Relaxed structures: amorphous SiO2/HfO2 with an oxide layer of 50% Sc and 50% Ti

Each slab has the added oxide between SiO2 below and HfO2 above. Learned potentials melted, quenched and relaxed it. DFT then relaxed only its middle, for up to 12 steps.

A slab (Hf24O110Sc4Si24Ti4), relaxed in r2SCAN:
166
Lattice="10.5 0 0 0 10.5 0 0 0 29" pbc="T T F"
O 0.493 5.216 5.249
O 2.573 7.153 5.437
O 10.473 7.84 5.692
O 10.097 2.412 5.853
Si 1.056 6.641 5.875
O 5.292 7.533 5.957
O 3.752 9.564 5.989
O 7.954 8.522 6.102
Si 0.107 3.94 6.241
O 7.368 5.939 6.317
Si 3.743 7.962 6.289
O 5.491 1.182 6.456
Si 6.806 7.455 6.572
Si 9.496 8.738 6.644
O 10.063 10.273 6.579
O 2.925 1.389 6.728
Si 4.159 0.345 6.881
O 1.523 3.655 6.945
O 8.011 1.134 6.989
Si 9.605 1.288 6.961
O 6.892 3.44 7.109
O 9.396 4.462 7.179
Si 7.82 4.749 7.342
Si 6.64 1.864 7.387
O 1.114 6.364 7.467
Si 2.595 2.684 7.619
O 3.906 3.559 7.938
O 3.295 7.754 7.854
O 6.683 7.696 8.184
O 9.544 8.254 8.206
O 5.128 5.672 8.406
O 4.412 10.347 8.418
O 10.08 1.79 8.455
Si 2.109 6.927 8.599
O 1.132 9.859 8.807
O 7.615 5.301 8.861
O 6.284 1.548 8.952
O 2.072 2.208 9.055
Si 4.027 4.717 9.059
Si 6.416 6.373 9.069
O 2.734 5.605 9.334
Si 0.113 8.743 9.356
Si 5.352 0.435 9.631
Si 0.502 2.176 9.714
O 1.17 7.553 9.736
Sc 2.392 0.112 10.087
O 4.571 3.978 10.408
O 5.995 9.71 10.396
O 4.244 1.294 10.5
O 10.277 3.236 10.643
O 6.352 6.996 10.564
O 9.76 9.156 10.648
O 0.828 1.046 10.862
Si 4.445 2.698 11.393
Si 6.303 8.415 11.378
O 2.955 9.491 11.51
O 7.656 8.835 12.136
O 5.802 2.308 12.178
O 3.087 2.886 12.25
Si 9.268 9.157 12.196
Sc 10.085 2.013 12.264
O 5.092 8.234 12.416
Si 3.65 8.892 12.81
O 9.602 0.074 12.909
O 9.901 7.83 12.933
O 8.541 2.761 13.362
Si 2.343 3.564 13.538
O 2.392 5.178 13.505
O 2.669 7.785 13.462
O 0.757 3.085 13.575
Ti 6.734 2.653 13.73
O 5.835 4.286 13.799
O 7.628 6.255 13.947
O 4.066 10.076 13.896
Si 2.752 6.475 14.406
Ti 9.228 7.007 14.379
O 3.135 3.07 14.849
Si 6.781 5.155 14.777
O 4.304 6.428 14.898
O 6.102 1.375 15.009
O 9.953 5.432 14.955
Hf 9.772 3.414 15.224
O 8.714 8.602 15.296
O 0.914 9.226 15.283
O 7.596 3.845 15.411
Ti 4.959 10.29 15.436
O 6.083 8.635 15.57
O 1.857 6.54 15.773
Hf 10.311 0.235 15.903
O 8.756 1.711 15.87
O 0.858 2.029 15.962
Si 5.018 7.394 16.01
O 6.241 5.954 16.083
O 3.766 8.543 16.153
O 3.811 0.544 16.638
Hf 2.852 2.369 16.63
Ti 7.705 8.936 16.741
Hf 1.83 8.477 16.849
Hf 6.993 2.177 16.969
O 4.957 2.827 17.28
O 10.067 4.074 17.288
O 9.039 10.062 17.327
O 6.316 0.128 17.357
O 7.976 7.316 17.524
O 1.064 10.402 17.466
O 0.17 7.365 17.593
Hf 1.126 5.494 17.684
O 5.214 7.263 17.666
O 2.568 4.015 17.794
O 7.31 3.978 17.939
Hf 6.697 5.818 18.163
O 2.534 6.795 18.341
Hf 4.745 0.273 18.729
O 8.217 1.931 18.67
O 3.031 9.341 18.807
O 3.036 1.62 18.853
Sc 4.237 3.46 19.102
Hf 9.108 3.79 19.059
Hf 9.352 7.484 19.174
Sc 8.919 0.166 19.334
Hf 1.58 0.291 19.306
Hf 4.055 7.528 19.273
O 0.264 5.356 19.535
O 8.24 5.687 19.451
O 8.082 8.93 19.491
O 5.181 5.506 19.55
O 0.205 1.761 19.655
O 5.465 1.901 19.687
O 5.353 9.078 19.69
O 0.229 9.173 19.717
O 4.162 0.237 21.311
O 9.413 0.234 21.307
O 4.162 3.741 21.313
O 9.414 3.736 21.303
O 4.161 7.237 21.314
O 9.411 7.235 21.304
O 1.442 0.234 21.51
O 6.692 0.233 21.497
O 1.443 3.732 21.507
O 6.692 3.734 21.498
O 1.442 7.236 21.509
O 6.689 7.231 21.505
Hf 0.329 1.983 21.792
Hf 5.577 1.983 21.788
Hf 0.33 5.484 21.789
Hf 5.575 5.481 21.796
Hf 0.328 8.983 21.792
Hf 5.577 8.984 21.791
Hf 2.916 0.234 22.898
Hf 8.163 0.231 22.889
Hf 2.915 3.733 22.899
Hf 8.165 3.731 22.888
Hf 2.915 7.234 22.9
Hf 8.166 7.23 22.89
O 1.769 1.984 23.324
O 4.212 1.987 23.265
O 7.019 1.981 23.312
O 9.46 1.986 23.263
O 1.769 5.484 23.32
O 4.212 5.484 23.275
O 7.02 5.479 23.318
O 9.461 5.481 23.26
O 1.771 8.984 23.323
O 4.214 8.986 23.269
O 7.02 8.985 23.313
O 9.461 8.98 23.263

A slab (Hf24O110Sc4Si24Ti4), relaxed in r2SCAN:
166
Lattice="10.5 0 0 0 10.5 0 0 0 29" pbc="T T F"
O 1.396 0.926 5.344
O 4.021 1.155 5.386
O 2.792 8.955 5.391
O 6.609 2.054 5.54
O 0.823 3.657 5.65
Si 2.76 0.124 5.805
O 9.337 1.757 5.792
O 4.261 6.503 5.841
O 4.731 3.863 5.915
Si 0.438 2.083 6.035
Si 5.057 2.26 6.072
O 1.676 6.366 6.239
Si 2.963 7.455 6.222
Si 7.914 2.068 6.545
O 9.622 5.495 6.451
Si 0.707 5.04 6.588
Si 5.08 5.308 6.64
O 6.716 5.609 6.652
O 8.079 3.522 7.249
Si 8.201 5.135 7.221
O 2.84 0.066 7.424
O 0.707 1.94 7.616
O 7.493 1.018 7.735
O 5.08 1.998 7.685
O 3.342 8.028 7.699
O 5.368 9.921 7.999
O 1.086 4.467 8.101
O 4.499 5.243 8.169
Si 3.788 9.513 8.192
Si 6.01 0.874 8.414
O 8.447 5.785 8.678
Si 0.792 3.009 8.819
O 9.801 3.459 9.496
Si 4.32 5.617 9.701
O 3.507 9.629 9.787
Si 9.225 4.95 9.901
O 4.562 7.205 9.861
O 6.183 0.899 9.997
O 1.734 2.623 10.098
O 1.932 7.684 10.179
O 5.574 4.835 10.336
O 2.835 5.299 10.368
O 0.043 5.753 10.436
Si 3.446 8.193 10.507
Si 1.543 6.25 10.816
O 8.145 4.962 11.149
Si 6.44 0.129 11.397
O 4.059 2.711 11.434
O 5.654 9.205 11.502
Si 2.454 2.531 11.591
Si 6.553 5.053 11.587
O 7.987 10.257 11.683
O 3.748 7.945 12.093
O 9.237 7.981 12.245
O 2.177 1.074 12.258
O 6.17 6.477 12.262
O 1.401 6.534 12.401
O 5.97 1.189 12.501
Si 5.172 2.575 12.637
O 6.225 3.832 12.595
O 1.936 3.64 12.684
Si 5.574 7.993 12.66
Si 8.342 9.156 12.834
Sc 9.986 6.519 13.216
O 1.302 9.297 13.398
O 6.973 8.507 13.477
Si 2.192 0.195 13.62
Hf 2.595 7.724 13.84
O 4.389 2.532 14.026
Si 1.877 4.363 14.146
O 4.847 7.679 14.145
O 8.982 9.911 14.128
O 3.583 9.994 14.064
O 2.753 5.757 14.311
O 0.315 4.776 14.352
O 8.561 6.156 14.815
O 0.398 7.457 14.798
O 1.327 0.752 14.86
Sc 6.468 6.497 15.247
Hf 0.157 9.6 15.246
O 6.288 0.152 15.455
O 2.532 3.689 15.488
O 4.921 5.219 15.593
Sc 4.822 9.324 15.567
O 6.576 3.066 15.776
Hf 4.6 3.131 15.879
Ti 10.024 5.715 15.899
O 2.963 7.951 15.889
Ti 7.891 10.17 16.008
O 9.397 0.787 16.174
O 9.153 3.91 16.226
Ti 3.139 5.717 16.323
O 6.284 8.055 16.377
O 9.07 8.659 16.369
O 1.371 5.822 16.688
Si 7.597 3.734 16.779
O 7.106 5.19 17.288
O 0.876 9.399 17.337
O 3.927 1.764 17.36
Hf 9.962 2.332 17.353
O 1.271 1.394 17.605
O 3.794 4.23 17.605
O 9.628 6.138 17.71
O 4.357 9.521 17.704
Hf 2.588 8.396 17.903
O 7.556 10.225 17.865
O 7.944 2.673 17.974
O 0.828 3.734 17.974
O 3.574 6.669 18.001
Ti 2.495 2.78 18.172
Hf 9.777 8.195 18.186
Sc 6.277 8.481 18.37
O 1.06 7.361 18.942
O 8.054 7.649 19.004
Hf 0.701 5.386 19.135
Hf 4.356 0.569 19.194
O 9.687 1.546 19.221
Hf 7.657 5.705 19.24
Hf 0.862 0.361 19.312
Hf 4.439 5.342 19.303
O 5.796 6.804 19.313
Hf 7.583 1.016 19.367
O 5.829 1.822 19.373
O 2.566 9.622 19.638
O 2.626 1.75 19.664
O 9.828 9.531 19.721
O 6.122 4.38 19.782
O 2.518 4.52 19.754
O 9.436 4.687 19.795
O 5.993 9.829 19.832
O 0.784 0.386 21.408
O 4.294 0.386 21.41
O 7.784 0.386 21.411
O 0.788 5.637 21.408
O 4.292 5.635 21.41
O 7.786 5.636 21.41
O 0.788 3.106 21.598
O 4.29 3.105 21.599
O 7.793 3.106 21.601
O 0.784 8.357 21.612
O 4.288 8.356 21.609
O 7.782 8.355 21.61
Hf 2.54 4.22 21.886
Hf 6.041 4.223 21.886
Hf 9.54 4.221 21.888
Hf 2.536 9.468 21.893
Hf 6.036 9.473 21.898
Hf 9.533 9.469 21.895
Hf 0.786 1.633 22.992
Hf 4.288 1.634 22.993
Hf 7.788 1.635 22.995
Hf 0.785 6.88 22.998
Hf 4.287 6.881 22.998
Hf 7.783 6.88 22.999
O 2.536 0.334 23.365
O 6.037 0.338 23.374
O 9.534 0.335 23.367
O 2.537 2.776 23.411
O 6.039 2.78 23.413
O 9.541 2.778 23.417
O 2.536 5.581 23.364
O 6.037 5.583 23.368
O 9.537 5.583 23.366
O 2.536 8.024 23.421
O 6.033 8.027 23.427
O 9.532 8.024 23.422

A slab (Hf24O110Sc4Si24Ti4), relaxed in r2SCAN:
166
Lattice="10.5 0 0 0 10.5 0 0 0 29" pbc="T T F"
O 1.267 0.123 5.384
O 0.49 7.967 5.488
O 6.557 0.323 5.578
O 2.345 2.781 5.556
O 9.202 10.196 5.625
O 3.813 0.568 5.696
O 9.549 5.747 5.877
Si 2.338 1.19 6.013
O 1.743 5.409 6.041
O 5.148 8.707 5.985
Si 0.176 9.542 5.956
O 7.135 4.186 6.202
Si 5.132 10.328 6.241
O 4.388 4.452 6.269
Si 0.481 6.482 6.274
O 7.004 6.656 6.298
Si 2.765 4.144 6.411
Si 7.849 10.387 6.509
Si 8.097 5.47 6.577
Si 6.256 7.944 6.916
Si 5.749 4.013 7.092
O 7.51 8.94 7.18
O 1.971 1.234 7.597
O 5.652 2.505 7.646
O 0.181 9.492 7.57
O 7.8 0.941 7.771
O 0.517 6.892 7.848
O 5.297 0.058 7.867
O 2.685 3.723 7.981
O 8.501 5.274 8.153
O 5.387 7.601 8.247
Si 6.307 1.23 8.418
O 5.978 4.854 8.483
Si 0.326 8.301 8.638
Si 2.272 2.344 8.727
Si 7.285 5.297 9.292
O 1.759 8.339 9.462
O 3.507 1.819 9.66
O 0.999 2.541 9.691
Si 5.435 7.512 9.822
O 6.203 1.385 9.977
O 9.774 8.528 9.958
O 6.779 6.616 10.12
O 0.012 4.951 10.259
O 3.983 6.955 10.268
O 7.866 4.305 10.428
O 5.574 9.001 10.459
Si 4.78 1.813 10.664
Si 2.599 7.737 10.725
Si 0.833 3.658 10.839
O 9.057 0.407 11.012
O 5.075 3.329 11.112
Si 9.208 4.673 11.216
Si 9.287 9.354 11.318
O 3.153 9.03 11.582
O 1.803 6.788 11.719
Si 4.671 9.536 11.704
O 4.643 0.643 11.793
O 9.933 3.245 11.779
O 2.022 3.842 11.833
O 8.004 8.652 12.063
O 9.045 5.827 12.287
Sc 9.681 1.357 12.594
Si 5.161 3.886 12.622
O 4.431 5.34 12.721
O 10.295 9.633 12.713
Sc 2.239 5.442 13.043
O 5.39 8.726 12.971
O 6.658 3.927 13.237
Si 7.024 8.522 13.358
O 4.339 2.807 13.456
O 8.218 1.697 13.751
O 6.968 6.978 13.892
O 0.907 0.943 14.108
Ti 9.379 6.091 14.072
Sc 4.865 6.711 14.063
O 0.597 5.884 14.281
Si 0.406 9.852 14.262
Ti 7.456 3.012 14.635
O 3.017 6.496 14.637
O 7.262 9.468 14.605
O 1.42 8.725 14.663
O 8.503 4.708 14.942
O 2.311 3.001 15.011
Ti 4.032 2.364 15.174
O 10.33 3.001 15.31
Si 1.104 2.024 15.421
O 9.055 7.377 15.399
O 9.829 10.073 15.433
O 4.096 0.633 15.465
O 6.038 2.443 15.574
O 5.426 5.725 15.704
Sc 7.338 6.232 15.946
Hf 1.604 7.177 15.93
Hf 8.34 9.211 16.297
Ti 9.658 3.873 16.802
O 1.3 1.386 16.895
O 3.333 7.689 16.93
O 8.393 2.648 17.015
O 0.887 5.613 17.028
Hf 5.329 0.857 17.101
O 6.574 7.729 17.117
O 7.218 0.168 17.189
O 3.986 2.596 17.163
O 8.502 5.316 17.325
Hf 4.781 6.36 17.559
O 1.067 8.458 17.715
O 3.341 5.12 18.166
O 8.766 8.687 18.244
O 4.715 9.884 18.28
O 0.083 3.524 18.41
O 5.949 4.891 18.436
O 5.891 2.039 18.637
Hf 3.029 8.692 18.711
Hf 7.98 1.56 18.788
Hf 4.469 3.489 18.807
Hf 1.079 1.581 18.904
Hf 1.348 5.161 18.915
O 9.829 0.81 18.962
Hf 6.481 8.722 19.022
Hf 8.011 5.264 19.199
O 4.715 7.564 19.164
O 9.968 6.275 19.318
Hf 10.376 8.194 19.272
O 2.122 10.391 19.539
O 2.397 3.27 19.602
O 7.923 3.364 19.726
O 7.348 7.025 19.747
O 1.998 7.067 19.653
O 7.313 10.39 19.753
O 0.831 1.658 21.311
O 6.077 1.664 21.316
O 0.822 5.162 21.315
O 6.074 5.158 21.301
O 0.824 8.652 21.317
O 6.077 8.653 21.31
O 3.355 1.656 21.51
O 8.604 1.66 21.505
O 3.349 5.157 21.503
O 8.602 5.16 21.514
O 3.352 8.656 21.504
O 8.603 8.661 21.517
Hf 2.239 3.407 21.794
Hf 7.488 3.41 21.795
Hf 2.234 6.907 21.798
Hf 7.49 6.909 21.795
Hf 2.24 10.406 21.796
Hf 7.491 10.41 21.8
Hf 4.823 1.657 22.899
Hf 10.075 1.66 22.893
Hf 4.825 5.157 22.886
Hf 10.073 5.159 22.902
Hf 4.823 8.654 22.892
Hf 10.075 8.658 22.904
O 0.868 3.41 23.267
O 3.677 3.408 23.32
O 6.117 3.414 23.267
O 8.926 3.408 23.324
O 0.867 6.909 23.276
O 3.676 6.907 23.319
O 6.116 6.904 23.263
O 8.925 6.91 23.329
O 0.868 10.409 23.267
O 3.677 10.405 23.323
O 6.117 10.407 23.268
O 8.928 10.416 23.328

A slab (Hf24O110Sc4Si24Ti4), relaxed in r2SCAN:
166
Lattice="10.5 0 0 0 10.5 0 0 0 29" pbc="T T F"
O 7.506 3.908 5.133
O 5.923 6.235 5.323
O 10.264 2.8 5.411
Si 8.931 3.667 5.92
Si 6.281 4.722 5.894
O 1.143 0.468 6.041
O 2.437 2.69 6.047
O 4.933 3.802 5.966
O 3.517 6.931 5.952
O 5.306 8.948 5.965
O 9.44 5.187 6.229
Si 5.055 7.336 6.189
O 4.754 1.205 6.259
Si 0.943 2.064 6.326
O 1.452 8.335 6.447
Si 3.985 2.627 6.596
O 1.377 5.684 6.772
Si 4.836 10.209 6.923
Si 2.263 7.018 6.955
Si 1.723 9.815 7.026
O 8.547 2.899 7.302
O 6.855 5.044 7.384
O 3.308 9.922 7.351
Si 10.419 5.594 7.451
O 5.298 7.05 7.776
O 0.447 2.175 7.896
O 3.798 2.827 8.2
O 10.167 6.987 8.227
O 5.816 10.239 8.229
Si 6.586 6.3 8.368
O 7.691 7.498 8.433
O 1.031 9.946 8.447
Si 9.658 3 8.481
O 2.628 7.058 8.536
O 10.247 4.505 8.633
Si 9.068 7.628 9.213
O 9.335 9.184 9.484
Si 6.248 0.407 9.643
O 5.675 1.924 9.608
Si 4.101 2.272 9.676
Si 0.349 9.596 9.832
O 6.686 5.649 9.886
O 9.066 2.74 9.965
Si 2.422 7.54 10.042
O 7.76 0.611 10.156
O 3.414 0.863 10.212
O 3.54 8.657 10.313
O 1.014 8.245 10.411
O 8.934 6.852 10.607
O 3.731 3.461 10.701
O 5.596 10.04 10.846
O 0.462 0.28 10.903
Si 8.145 1.917 11.048
O 2.459 6.227 10.952
Si 3.978 10.026 11.014
Si 7.689 5.969 11.16
O 1.219 3.202 11.63
O 6.964 2.652 11.829
Si 2.75 3.417 12.009
O 8.45 4.873 12.088
O 6.855 6.915 12.199
O 9.241 1.592 12.276
Si 0.018 0.537 12.442
Si 1.948 6.036 12.48
Sc 10.106 3.805 12.611
O 3.712 9.992 12.594
O 0.378 5.701 12.653
O 3.624 2.36 12.952
O 2.811 4.738 12.957
O 10.273 9.587 13.14
Hf 5.58 2.895 13.337
O 2.339 7.326 13.322
O 1.054 1.278 13.401
O 5.656 4.882 13.394
O 6.058 0.873 13.543
Si 6.251 6.362 13.635
Ti 5.771 9.719 13.919
Sc 2.819 0.709 13.974
Sc 9.29 6.281 13.972
O 5.153 7.554 14.012
O 9.69 4.383 14.655
O 7.46 6.359 14.681
Si 0.209 9.165 14.689
O 10.296 7.641 14.909
Hf 3.34 7.832 14.887
O 7.159 9.32 14.962
O 1.838 9.39 15.032
O 4.299 9.907 15.062
O 5.218 2.808 15.295
O 9.875 10.169 15.641
O 2.763 1.492 15.898
O 3.025 6.235 15.982
O 7.321 1.071 16.398
Ti 8.181 10.066 16.374
Ti 9.423 4.03 16.475
O 0.21 2.753 16.827
Sc 2.852 3.33 16.873
O 7.713 3.655 16.878
Hf 3.454 10.429 16.891
Hf 6.119 2.541 16.997
O 4.155 8.352 17.005
O 4.606 4.109 17.649
O 9.555 5.35 17.69
O 4.96 0.809 17.763
O 7.495 8.928 17.773
Hf 3.346 6.26 17.924
Ti 5.786 8.174 17.998
O 9.303 0.273 18.075
O 1.987 4.775 18.068
O 1.856 10.172 18.098
Hf 0.514 1.365 18.215
O 2.486 2.303 18.508
O 5.368 6.412 18.497
O 2.4 7.532 19.069
O 6.009 2.596 19.25
O 5.314 9.095 19.325
O 9.303 7.734 19.353
Hf 5.511 4.528 19.517
Hf 9.147 5.848 19.553
Hf 8.852 9.593 19.564
O 0.223 2.51 19.712
Hf 5.424 0.681 19.792
Hf 1.762 3.77 19.831
Hf 2.05 9.234 19.884
O 3.667 4.781 20.22
O 7.316 5.179 20.157
O 0.246 10.069 20.236
O 3.562 0.009 20.317
O 7.222 0.008 20.29
O 0.33 5.156 20.295
O 1.961 1.376 21.932
O 5.461 1.38 21.932
O 8.962 1.375 21.933
O 1.959 6.624 21.916
O 5.457 6.628 21.915
O 8.963 6.624 21.919
O 1.96 4.094 22.117
O 5.462 4.099 22.119
O 8.964 4.094 22.115
O 1.96 9.349 22.123
O 8.96 9.349 22.123
O 5.462 9.353 22.127
Hf 0.213 5.211 22.398
Hf 3.71 5.21 22.397
Hf 7.214 5.21 22.395
Hf 0.211 10.463 22.415
Hf 3.711 10.463 22.414
Hf 7.212 10.464 22.416
Hf 1.961 2.626 23.514
Hf 5.463 2.628 23.514
Hf 8.963 2.628 23.514
Hf 1.96 7.87 23.505
Hf 5.46 7.871 23.505
Hf 8.96 7.872 23.506
O 0.214 1.329 23.891
O 3.712 1.329 23.89
O 7.212 1.331 23.891
O 0.211 3.773 23.933
O 3.71 3.771 23.93
O 7.214 3.773 23.929
O 0.214 6.575 23.875
O 3.709 6.573 23.873
O 7.209 6.576 23.869
O 0.209 9.016 23.936
O 3.709 9.015 23.934
O 7.211 9.017 23.938

A slab (Hf24O110Sc4Si24Ti4), relaxed in r2SCAN:
166
Lattice="10.5 0 0 0 10.5 0 0 0 29" pbc="T T F"
O 0.204 5.249 5.349
O 2.096 7.242 5.483
O 9.776 2.42 5.604
O 7.091 1.838 5.75
O 10 7.893 5.705
O 7.37 8.236 5.688
O 4.869 7.239 5.819
O 8.949 10.359 5.813
Si 0.604 6.722 5.97
Si 8.625 1.405 6.236
Si 10.411 3.842 6.186
Si 3.409 7.758 6.327
Si 8.78 8.806 6.286
O 4.255 3.054 6.354
O 3.461 9.398 6.352
Si 6.324 7.329 6.54
Si 5.748 2.313 6.637
O 7.015 5.874 6.729
O 1.421 3.504 6.769
O 9.135 4.276 7.099
O 5.224 0.851 7.158
O 2.651 1.291 7.345
Si 2.862 2.906 7.276
Si 3.783 0.12 7.383
O 6.499 3.457 7.509
Si 7.624 4.631 7.553
O 0.657 6.54 7.587
O 3.221 7.095 7.805
O 8.755 1.414 7.879
O 8.639 8.682 7.935
O 6.136 8.044 8.004
Si 1.826 6.92 8.629
O 3.176 3.6 8.734
O 3.758 9.966 8.844
Si 7.291 8.768 8.894
O 7.843 4.937 9.117
O 7.026 10.352 9.142
O 1.606 8.408 9.221
Si 8.169 1.098 9.353
Si 2.541 9.564 9.841
O 1.649 5.955 9.886
O 1.512 0.286 10.013
O 5.464 3.438 9.965
O 7.695 2.489 10.102
Si 3.894 3.575 10.181
Si 6.97 3.999 10.174
O 9.367 0.59 10.301
O 7.401 7.838 10.265
O 3.162 2.392 11.02
O 3.677 4.95 11.027
Si 0.284 0.402 11.061
O 3.211 9.083 11.236
O 6.781 5.239 11.254
Si 2.164 5.463 11.32
Si 6.748 6.875 11.433
O 5.248 7.455 11.709
O 5.583 10.096 11.689
O 1.302 4.165 11.76
O 0.743 1.658 12.012
O 0.189 9.6 11.98
Si 1.968 2.712 12.114
Si 4.568 8.889 12.096
O 2.099 6.567 12.5
Ti 6.528 0.811 12.682
O 6.669 2.657 12.703
O 7.511 7.009 12.879
O 8.103 0.272 13.408
O 2.752 2.768 13.516
O 4.202 9.013 13.684
Sc 0.461 9.538 13.882
O 7.771 4.516 14.114
Si 2.092 6.521 14.139
O 5.681 0.719 14.228
Si 6.692 3.292 14.197
Si 7.673 6.141 14.237
O 5.249 3.85 14.596
O 1.542 5.061 14.668
O 9.226 6.339 14.737
O 1.14 7.755 14.666
O 1.629 0.316 14.809
Sc 3.649 0.466 14.795
O 3.609 6.448 14.77
O 10.422 2.518 14.944
Hf 3.373 4.003 15.067
Ti 7.665 0.254 15.187
O 9.445 9.235 15.18
O 7.285 2.297 15.393
O 6.625 6.514 15.406
Sc 4.909 7.986 15.444
Sc 10.024 4.396 15.562
O 6.696 9.333 15.687
O 3.015 2.188 15.942
Ti 9.929 7.627 15.928
Ti 1.146 1.882 16.031
O 3.703 9.727 16.282
O 0.157 5.925 16.776
O 8.407 0.537 16.978
O 3.343 4.587 17.049
O 8.513 4.237 17.104
O 0.64 3.487 17.167
O 8.467 7.653 17.235
O 0.85 0.575 17.379
O 0.55 8.162 17.405
O 5.982 0.727 17.529
O 6.007 4.156 17.484
O 3.077 7.56 17.454
O 5.811 7.708 17.479
Hf 7.214 2.453 17.554
Hf 7.174 5.89 17.646
Hf 2.123 9.438 17.615
Hf 2.012 5.9 17.703
Hf 7.161 9.422 17.759
O 3.541 2.374 18.841
Hf 9.964 4.043 18.801
O 8.717 2.355 18.874
Hf 4.524 4.1 18.906
Hf 10.032 0.701 18.957
Hf 4.663 0.804 19.041
O 8.698 5.894 19.048
Hf 4.518 7.625 19.027
Hf 9.809 7.651 18.988
O 3.497 9.575 19.046
O 8.754 9.44 19.07
O 3.438 5.844 19.274
O 0.759 5.887 19.35
O 5.996 5.99 19.348
O 6.05 2.458 19.412
O 6.003 9.374 19.437
O 0.818 9.476 19.442
O 0.608 2.394 19.503
O 4.855 0.67 21.069
O 10.107 0.671 21.068
O 4.855 4.17 21.07
O 10.106 4.17 21.065
O 4.856 7.669 21.067
O 10.105 7.676 21.067
O 2.135 0.674 21.262
O 7.385 0.668 21.267
O 2.134 4.173 21.264
O 7.382 4.167 21.264
O 2.133 7.675 21.259
O 7.383 7.671 21.265
Hf 1.02 5.925 21.547
Hf 1.017 9.425 21.548
Hf 1.02 2.424 21.55
Hf 6.269 2.417 21.553
Hf 6.27 5.919 21.552
Hf 6.269 9.42 21.553
Hf 3.603 0.671 22.654
Hf 8.857 0.669 22.655
Hf 3.606 4.172 22.655
Hf 8.857 4.169 22.651
Hf 3.603 7.673 22.65
Hf 8.856 7.672 22.653
O 4.9 2.42 23.027
O 10.151 2.423 23.023
O 4.902 5.924 23.026
O 10.152 5.924 23.02
O 4.894 9.42 23.021
O 10.147 9.425 23.023
O 2.458 2.424 23.079
O 7.71 2.42 23.081
O 2.46 5.925 23.074
O 7.712 5.919 23.076
O 2.453 9.424 23.078
O 7.705 9.421 23.086
